Relaxed structures: Pcca BiGaO3(001) on Fm-3m MgS(100)

1 cell of BiGaO3(001) on 2 of MgS(100), with [100] along [001]; the film is strained by +0.7% and −4.3% in the plane and +1.7% along its normal. The learned potential PET-MAD placed the film on the substrate, for up to three pairs of terminations. DFT then relaxed up to 6 Å on each side of the interface, with the rest of the substrate held and the rest of the film rigid, and the same atoms of each slab alone.

The strained slab of Pcca BiGaO3(001) alone (8 Bi, 8 Ga and 24 O atoms), relaxed in r2SCAN+rVV10:
40
Lattice="3.6629 3.6629 0 -3.6629 3.6629 0 0 0 33.6" pbc="T T F"
O -0.158 3.632 6.919
Bi -0.443 5.47 7.901
Ga -0.34 2.459 8.272
O 1.016 1.266 8.555
O -2.041 2.081 8.9
O -0.188 3.938 9.549
O 2.837 3.071 10.032
Bi -2.467 3.719 10.388
Ga 1.277 3.777 10.687
O 0.663 2.35 11.749
O 1.487 5.231 11.797
Ga -0.728 1.963 12.912
Bi -0.73 5.629 13.12
O -0.32 0.411 13.812
O -1.154 3.518 13.797
O 1.512 2.244 14.768
O 0.678 5.348 14.782
Bi -2.562 3.795 15.46
Ga 1.103 3.794 15.669
O -0.328 3.383 16.797
O 2.533 4.192 16.801
Ga -0.733 1.959 17.932
Bi -0.734 5.619 18.143
O 0.816 1.555 18.837
O -2.285 2.375 18.825
O 2.647 3.385 19.786
O -0.453 4.204 19.797
Bi -2.57 3.792 20.48
Ga 1.099 3.789 20.691
O 0.713 2.334 21.799
O 1.497 5.18 21.852
Ga -0.739 2.138 22.922
Bi -0.8 5.724 23.215
O -1.458 3.699 23.554
O -0.588 0.672 24.06
O 1.213 2.488 24.691
O 0.391 5.53 25.055
Ga 1.589 4.183 25.337
Bi -2.725 4.088 25.705
O 2.764 4.357 26.693
